Relaxed structures: amorphous Al oxynitride with 30% N

A learned potential made each cell by melting and quenching, and DFT then relaxed it at 0 K.

A cell of the glass, with its volume free (Al43N17O39), relaxed in r2SCAN+rVV10:
99
Lattice="10.381 0 0 0 10.381 0 0 0 10.381" pbc="T T T"
Al 5.066 2.38 0.065
N 1.183 4.305 0.087
Al 4.877 5.945 0.167
N 4.504 4.126 0.376
O 0.412 7.221 0.378
O 8.121 10.017 0.42
O 9.491 2.133 0.48
Al 9.288 8.444 0.484
Al 7.692 5.705 0.604
Al 2.191 7.178 0.601
O 2.685 8.852 0.644
O 0.064 9.755 1.233
Al 9.218 0.701 1.341
Al 6.192 8.344 1.366
N 8.025 7.403 1.515
O 2.951 0.831 1.638
Al 1.778 9.953 1.702
O 5.464 2.066 1.761
O 2.48 5.993 1.831
Al 1.193 4.745 1.901
N 5.144 6.838 1.862
Al 5.386 3.853 2.017
N 6.999 4.677 2.084
O 5.775 9.846 2.426
Al 4.459 0.764 2.456
N 10.008 5.239 2.759
O 8.486 0.866 2.972
Al 9.085 6.85 2.987
Al 3.793 6.133 3.165
Al 6.411 6.286 3.194
O 1.645 3.663 3.291
O 4.291 4.287 3.322
Al 8.337 4.427 3.338
O 2.235 9.221 3.343
Al 7.129 10.243 3.54
O 0.752 1.008 3.552
O 10.247 7.974 3.729
Al 3.156 3.111 4.043
N 3.829 1.317 4.122
O 7.704 8.722 4.094
Al 2.2 0.396 4.249
N 7.906 6.044 4.224
Al 1.577 7.821 4.175
Al 9.671 1.537 4.328
Al 0.29 4.325 4.289
O 2.467 6.394 4.25
O 5.123 6.604 4.424
N 9.066 3.284 4.551
Al 9.209 8.743 4.952
O 6.5 0.569 5.07
O 9.219 0.092 5.482
Al 4.77 0.56 5.54
O 2.795 3.389 5.725
O 4.403 9.179 5.763
O 0.514 4.962 5.95
O 1.393 8.029 5.933
O 2.07 0.039 5.989
Al 7.872 6.432 5.993
Al 4.991 7.446 5.957
O 0.172 2.176 6.091
Al 7.702 0.415 6.403
N 9.222 7.621 6.421
Al 9.045 3.389 6.54
Al 0.413 6.667 6.559
Al 2.823 8.863 6.673
Al 0.724 0.728 6.98
O 7.779 2.1 6.995
Al 3.987 3.406 7.008
O 8.061 4.888 6.951
N 6.396 6.962 7.032
O 3.531 7.164 6.957
N 4.632 1.586 7.083
Al 1.34 3.434 7.087
O 5.615 3.922 7.583
Al 6.215 2.259 7.764
Al 9.115 8.839 7.848
N 7.44 9.718 7.84
O 1.781 1.791 7.919
Al 6.61 5.331 7.932
O 0.054 9.91 7.992
O 10.131 3.551 8.095
N 2.812 4.29 8.091
Al 2.812 6.11 8.161
O 0.992 6.42 8.211
Al 3.29 1.003 8.256
O 3.232 9.605 8.324
Al 6.792 7.805 8.724
O 8.672 7.847 9.243
O 6.34 1.654 9.443
Al 6.941 10.315 9.523
N 6.489 6.06 9.61
O 3.565 1.968 9.692
Al 0.17 5.83 9.685
N 3.475 6.829 9.691
Al 3.898 8.661 9.699
Al 10 3.397 9.874
Al 2.856 3.705 9.856
N 5.734 8.916 9.969
O 9.052 4.972 10.091

A cell of the glass, with its volume free (Al43N17O39), relaxed in r2SCAN+rVV10:
99
Lattice="10.1399 0 0 0 10.1399 0 0 0 10.1399" pbc="T T T"
Al 6.583 1.857 0.214
Al 4.009 9.769 0.179
N 6.113 3.658 0.285
N 8.574 9.159 0.317
O 7.667 6.299 0.469
Al 1.805 4.535 0.606
Al 9.355 2.915 0.693
O 3.335 3.587 0.666
Al 6.766 8.947 0.709
Al 9.32 7.544 0.81
O 2.365 6.188 0.922
N 2.685 0.803 1.004
O 5.804 0.39 1.051
O 0.889 8.454 1.166
Al 4.106 6.609 1.297
O 8.018 2 1.373
Al 8.976 0.393 1.54
N 0.512 3.733 1.523
O 3.996 8.392 1.626
Al 3.354 2.276 2.041
Al 5.829 4.003 2.111
O 6.641 7.971 2.179
Al 1.64 9.715 2.22
Al 7.276 6.285 2.293
O 9.073 6.877 2.442
O 5.144 2.406 2.47
N 5.184 5.682 2.458
O 0.176 0.568 2.675
O 7.77 10.128 2.71
O 7.423 4.489 2.849
Al 6.351 1.081 2.882
Al 0.973 3.788 3.259
Al 4.263 8.958 3.298
N 2.565 2.98 3.481
O 2.904 10.06 3.476
Al 0.256 6.943 3.617
Al 7.108 8.809 3.715
O 0.89 8.549 3.772
O 1.269 5.501 3.863
N 5.598 9.951 4.024
O 7.003 2.1 4.305
Al 5.143 6.109 4.259
Al 10.096 9.939 4.312
Al 7.912 3.642 4.353
O 9.69 3.67 4.475
O 6.824 7.018 4.484
O 4.283 7.621 4.478
O 8.552 9.171 4.833
Al 3.327 3.416 5.049
O 9.528 6.457 5.067
Al 2.777 0.478 5.161
O 0.963 0.889 5.348
O 4.712 4.69 5.301
Al 5.781 1.2 5.479
Al 0.44 5.005 5.478
O 7.349 4.717 5.698
Al 7.943 6.391 5.744
N 3.999 1.805 5.767
Al 4.687 8.587 6.022
N 1.789 3.828 6.186
N 3.078 9.294 6.361
Al 7.909 9.228 6.456
Al 0.948 2.151 6.622
N 6.156 9.783 6.569
O 6.506 2.523 6.77
Al 5.812 4.217 6.785
O 8.9 0.375 7.128
O 5.055 7.193 7.126
O 10.019 5.562 7.224
O 9.533 2.821 7.269
N 8.067 7.548 7.252
Al 7.995 1.909 7.467
Al 3.77 1.904 7.638
Al 2.564 4.608 7.664
Al 2.084 9.508 7.823
N 4.199 3.75 7.931
Al 9.803 7.224 7.921
N 1.964 1.329 8.024
O 2.472 6.302 8.031
O 6.628 5.323 8.137
Al 6.507 7.178 8.218
O 0.37 8.884 8.15
Al 9.968 4.205 8.284
Al 6.014 10.111 8.37
Al 3.887 7.24 8.496
O 4.591 0.899 8.899
N 7.423 1.069 8.968
O 1.414 4.022 9.04
Al 9.114 10.135 8.955
N 5.848 8.525 9.324
N 2.931 8.629 9.257
O 8.761 3.931 9.504
Al 4.566 4.232 9.646
O 0.065 6.734 9.603
Al 7.285 4.861 9.706
Al 1.669 1.548 9.815
O 4.579 6.063 9.775
O 10.038 1.318 10.043
Al 1.672 7.523 10.031

A cell of the glass, with its volume free (Al42N16O39), relaxed in r2SCAN+rVV10:
97
Lattice="10.3242 0 0 0 10.3242 0 0 0 10.3242" pbc="T T T"
Al 9.779 9.079 0.076
O 5.612 7.283 0.264
O 4.917 1.802 0.382
O 1.195 4.495 0.423
O 8.334 8.076 0.438
Al 2.334 9.223 0.381
O 6.481 9.959 0.552
O 7.486 2.428 0.69
Al 3.9 3.181 0.724
N 2.412 7.283 0.66
O 7.656 5.328 0.756
O 0.838 1.968 0.922
O 4.911 4.633 0.953
Al 7.777 0.695 1.182
Al 4.183 7.601 1.204
N 0.78 9.335 1.4
O 3.906 9.398 1.372
Al 5.143 0.381 1.472
Al 8.346 6.761 1.581
Al 7.957 3.812 1.685
Al 0.982 3.495 1.947
Al 1.133 7.611 2.005
Al 0.393 0.687 2.078
O 2.902 2.942 2.086
O 10.029 6.505 2.079
O 8.963 0.304 2.371
O 9.523 3.494 2.357
Al 5.251 5.054 2.636
O 4.522 6.763 2.695
N 6.077 1.077 2.952
N 6.835 4.156 3.138
O 7.509 6.874 3.152
Al 0.333 5.672 3.623
N 1.252 4.121 3.679
N 1.588 7.076 3.747
N 0.599 1.264 3.831
Al 2.919 3.417 3.799
N 4.129 4.726 4.046
Al 3.301 6.372 3.962
Al 6.741 2.552 4.106
Al 9.163 0.305 4.165
Al 10.019 3.043 4.294
Al 7.647 5.378 4.27
Al 6.146 10.211 4.311
O 8.412 2 4.485
Al 6.809 7.787 4.531
O 5.251 8.656 4.451
O 9.311 5.106 4.567
O 3.347 2.035 4.817
O 2.659 9.447 4.775
N 7.707 9.408 4.803
Al 1.999 0.816 4.971
Al 1.263 8.365 5.052
O 10.141 9.299 5.124
Al 5.077 4.948 5.619
N 6.596 6.22 5.586
O 3.691 6.845 5.69
Al 3.964 8.626 5.656
O 5.561 0.601 5.775
N 5.975 3.274 5.808
Al 4.598 2.072 6.094
O 0.053 3.066 6.08
Al 8.713 9.196 6.34
O 1.528 7.604 6.627
N 1.799 0.818 6.751
O 3.664 4.534 6.752
O 8.984 7.519 6.92
Al 0.286 1.616 7.092
Al 2.592 6.115 7.098
O 9.262 0.427 7.156
Al 7.679 6.272 7.19
O 4.115 9.246 7.293
Al 6.979 3.498 7.401
N 8.352 4.625 7.431
Al 5.591 10.282 7.436
Al 10.075 4.204 7.471
O 4.461 1.408 7.789
Al 0.203 7.244 7.765
Al 2.993 0.291 7.916
N 0.939 5.558 8.06
N 7.036 9.449 8.119
O 7.168 1.936 8.341
Al 8.158 0.501 8.513
O 0.167 2.714 8.519
Al 4.022 4.311 8.463
O 6.926 6.757 8.699
O 3.384 5.957 8.78
N 5.79 4.094 8.859
O 0.28 8.252 9.145
O 2.503 0.085 9.52
O 3.007 3.252 9.485
Al 6.234 2.522 9.742
Al 6.825 8.362 9.675
Al 1.273 2.903 9.816
Al 1.856 5.906 9.793
Al 6.218 5.631 9.927
O 8.938 0.293 10.071

A cell of the glass, with its volume free (Al43N17O39), relaxed in r2SCAN+rVV10:
99
Lattice="10.3151 0 0 0 10.3151 0 0 0 10.3151" pbc="T T T"
O 3.691 4.275 0.081
O 1.021 4.924 0.116
Al 0.433 6.596 0.14
O 1.477 7.972 0.36
N 2.686 10.2 0.487
N 9.159 2.973 0.555
O 4.621 7.763 0.692
N 9.756 0.071 0.784
O 7.572 5.48 0.807
N 1.653 2.502 1.086
O 7.283 8.39 1.118
Al 1.049 9.485 1.064
O 7.13 1.027 1.167
Al 2.271 4.368 1.292
O 4.598 2.043 1.482
O 9.714 6.778 1.511
Al 8.097 9.858 1.542
Al 10.214 1.814 1.573
Al 2.967 1.303 1.66
Al 8.224 4.123 1.736
O 2.993 5.926 1.964
Al 7.48 6.907 2.036
Al 4.407 6.962 2.203
Al 6.119 1.837 2.49
O 1.024 9.451 2.802
N 5.941 6.401 2.918
O 1.623 4.22 2.979
N 7.038 3.372 3.056
O 9.328 4.535 3.113
Al 9.963 6.193 3.112
O 8.431 9.929 3.367
O 2.789 1.452 3.468
N 10.114 1.848 3.461
O 3.527 7.96 3.533
Al 2.544 5.56 3.667
O 8.462 6.977 3.659
Al 10.126 0.019 3.833
Al 1.477 2.673 3.767
N 5.715 0.754 3.866
Al 8.696 3.107 4.036
Al 5.781 4.944 3.987
Al 1.829 8.461 4.045
N 1.089 6.733 4.154
N 3.998 4.77 4.435
Al 7.052 10.084 4.545
Al 4.103 1.002 4.642
Al 4.653 8.28 4.886
O 6.435 8.469 4.94
Al 7.533 7.059 5.15
O 0.723 9.517 5.14
O 1.661 3.313 5.431
O 3.704 9.757 5.38
N 6.614 5.532 5.723
Al 0.254 6.837 5.809
N 8.723 3.106 5.883
Al 3.344 3.898 5.867
O 3.926 2.193 5.973
O 7.859 0.149 6.098
O 8.932 7.464 6.286
O 0.019 5.22 6.414
Al 0.268 3.271 6.485
N 4.328 7.588 6.543
O 0.184 1.315 6.624
Al 7.373 4.122 6.66
Al 8.746 1.5 6.783
O 1.417 7.715 6.763
Al 0.947 9.926 6.857
Al 5.255 6.021 6.97
Al 4.11 9.364 7.239
O 5.451 0.3 7.253
O 6.11 3.152 7.297
N 3.548 5.031 7.311
Al 2.807 6.803 7.256
Al 4.918 1.962 7.387
O 2.505 10.154 7.718
Al 7.067 10.115 7.759
Al 8.92 8.008 8.029
Al 9.741 5.19 8.065
O 10.073 9.389 8.111
O 0.289 3.683 8.245
O 8.059 4.761 8.224
N 7.287 8.524 8.534
N 8.167 1.163 8.564
O 3.966 1.933 8.935
N 5.619 6.093 8.892
O 9.833 6.712 8.915
O 4.483 8.973 8.946
O 2.857 6.889 9.034
Al 3.879 5.459 9.118
Al 9.747 0.401 9.244
Al 2.525 0.834 9.211
O 0.859 1.446 9.171
Al 6.895 4.999 9.551
Al 5.863 7.934 9.575
Al 0.558 3.173 9.913
O 6.391 3.292 10.03
Al 7.716 2.07 10.106
Al 3.209 8.396 10.105
Al 4.696 2.867 10.264

A cell of the glass, with its volume free (Al43N17O39), relaxed in r2SCAN+rVV10:
99
Lattice="10.1629 0 0 0 10.1629 0 0 0 10.1629" pbc="T T T"
N 1.266 3.889 0.111
Al 8.872 7.744 0.149
Al 9.934 2.797 0.239
O 8.34 3.432 0.158
Al 0.742 5.658 0.444
Al 5.274 3.852 0.476
O 6.209 2.259 0.633
N 4.272 7.407 0.711
O 7.195 7.841 0.716
N 9.112 5.993 0.757
O 7.66 0.027 0.918
N 0.075 8.773 0.931
Al 9.393 0.257 1.074
Al 3.93 9.106 1.161
O 2.849 1.546 1.411
Al 2.419 3.329 1.509
O 3.783 4.445 1.462
Al 3.464 6.156 1.644
O 9.271 1.941 1.802
Al 7.478 2.885 1.842
O 1.716 6.378 1.772
O 6.337 4.329 1.932
Al 6.959 8.716 2.242
Al 0.971 7.943 2.405
Al 8.764 5.926 2.594
N 2.589 8.948 2.607
N 5.264 9.366 2.665
O 1.465 3.455 2.915
Al 2.466 0.613 2.957
O 8.73 4.097 3.013
Al 10.16 2.64 3.159
Al 6.057 5.478 3.226
N 7.213 6.874 3.208
O 6.96 1.771 3.287
O 4.34 6.323 3.311
O 0.811 0.939 3.428
O 8.121 9.403 3.477
N 9.893 7.118 3.614
Al 4.019 8.332 3.62
Al 5.508 0.76 3.653
O 3.814 1.133 4.084
Al 8.276 7.845 4.396
Al 7.992 0.691 4.529
O 6.408 4.311 4.506
O 9.231 2.207 4.602
O 1.797 5.336 4.713
Al 8.101 3.66 4.772
Al 3.397 6.032 4.817
Al 0.287 6.173 5.107
O 6.293 0.309 5.221
Al 0.552 0.927 5.212
O 3.446 7.751 5.193
O 2.01 10.032 5.498
O 3.925 4.565 5.628
O 1.809 2.271 5.692
N 9.116 4.921 5.686
Al 2.198 3.977 5.812
Al 3.253 1.151 5.885
N 9.175 0.157 6.009
Al 5.574 3.783 5.978
O 7.28 2.682 6.249
N 7.965 7.724 6.241
O 4.667 2.283 6.394
N 0.781 7.255 6.481
Al 2.079 8.588 6.498
Al 7.864 5.906 6.703
Al 5.691 0.88 6.799
O 6.172 5.246 6.869
Al 9.649 8.567 7.032
Al 8.296 1.431 7.112
O 4.159 10.154 7.151
Al 9.808 4.171 7.28
N 1.434 4.485 7.403
O 9.674 2.4 7.731
Al 7.142 8.61 7.74
Al 1.931 6.305 7.833
O 3.001 7.797 7.794
N 0.873 9.5 7.912
N 6.983 0.452 8.071
O 8.65 5.198 8.2
Al 5.148 5.886 8.153
Al 0.726 1.082 8.289
O 3.494 5.327 8.42
N 5.654 7.748 8.381
O 2.276 1.854 8.502
Al 4.17 8.897 8.522
O 8.664 8.257 8.64
Al 2.558 3.723 8.771
O 1.145 6.854 9.359
Al 1.242 8.678 9.517
O 4.035 2.954 9.615
N 6.086 5.29 9.671
Al 3.396 1.248 9.821
Al 7.914 5.025 9.802
O 4.892 0.067 9.942
Al 6.544 0.764 9.923
O 0.011 1.134 9.895
O 2.766 9.547 9.879
Al 5.84 7.076 10.142

A cell of the glass, with its volume free (Al43N17O39), relaxed in r2SCAN+rVV10:
99
Lattice="10.1973 0 0 0 10.1973 0 0 0 10.1973" pbc="T T T"
N 9.091 3.155 0.106
O 1.374 2.391 0.196
O 4.455 8.645 0.3
Al 7.559 9.749 0.256
O 4.781 4.678 0.364
O 2.173 10.105 0.439
Al 4.413 6.529 0.541
Al 9.943 8.701 0.485
Al 1.23 6.425 0.646
N 4.545 1.634 0.652
N 9.236 0.224 0.822
O 1.455 4.779 1.229
Al 4.882 10.1 1.343
Al 4.929 3.279 1.431
Al 8.376 3.764 1.698
O 5.975 6.779 1.72
Al 7.735 6.905 1.666
N 0.891 7.9 1.722
O 6.564 9.717 1.655
O 8.565 5.438 1.964
O 6.597 3.438 2.231
O 3.573 6.31 2.171
Al 1.946 9.478 2.308
O 3.637 9.842 2.476
Al 9.482 0.918 2.599
Al 2.56 4.928 2.573
O 8.351 8.166 2.632
O 3.636 3.522 2.797
O 9.301 2.73 2.855
O 0.939 0.592 3.031
Al 4.992 6.66 3.188
Al 7.174 9.262 3.408
Al 0.858 7.406 3.529
O 5.763 0.163 3.829
O 8.435 0.298 3.865
Al 6.458 3.909 3.948
O 1.598 5.722 3.86
O 4.815 8.017 4.203
N 2.083 8.731 4.151
Al 3.996 9.628 4.177
O 5.448 5.323 4.267
Al 3.655 2.77 4.479
Al 9.576 3.267 4.535
O 5.442 2.751 4.78
O 7.988 4.108 4.805
Al 1.471 0.537 4.873
N 3.244 1.084 4.95
O 7.19 8.154 4.989
O 10.129 7.554 5.053
Al 5.716 1.074 5.299
N 10.191 1.77 5.475
Al 8.75 0.643 5.58
Al 1.68 5.225 5.626
N 3.14 4.036 5.726
O 0.193 4.306 5.708
Al 1.562 8.178 5.824
Al 5.593 8.092 5.897
Al 4.763 5.067 6.02
Al 8.636 7.85 5.965
O 7.216 1.218 6.244
N 5.081 9.88 6.317
O 4.514 6.767 6.417
Al 7.975 4.813 6.476
N 1.611 9.837 6.587
N 1.89 6.641 6.84
N 8.833 9.465 6.824
O 6.273 4.784 6.91
Al 3.4 0.17 6.98
Al 0.078 2.792 7.096
O 8.592 6.414 7.082
Al 6.986 9.895 7.306
Al 3.006 3.35 7.546
O 8.699 3.557 7.491
O 6.523 8.148 7.532
Al 0.198 9.848 7.736
Al 3.56 6.613 7.94
O 3.987 4.756 8.006
O 1.321 3.642 8.111
O 3.627 8.819 8.173
O 10.105 1.328 8.299
N 3.57 1.661 8.252
Al 1.044 6.874 8.425
Al 5.613 4.867 8.849
Al 8.531 6.488 8.936
Al 5.339 8.537 8.85
O 6.228 3.042 8.961
Al 7.894 3.562 9.034
N 0.633 8.605 9.035
N 6.417 0.039 9.077
Al 5.307 1.571 9.123
O 5.143 6.702 9.065
O 7.361 5.248 9.32
N 10.188 5.843 9.501
N 2.619 6.799 9.668
Al 2.605 8.686 9.651
Al 0.622 4.045 9.912
Al 10.011 1.579 10.037
Al 2.83 1.479 10.068
O 8.235 7.888 10.188
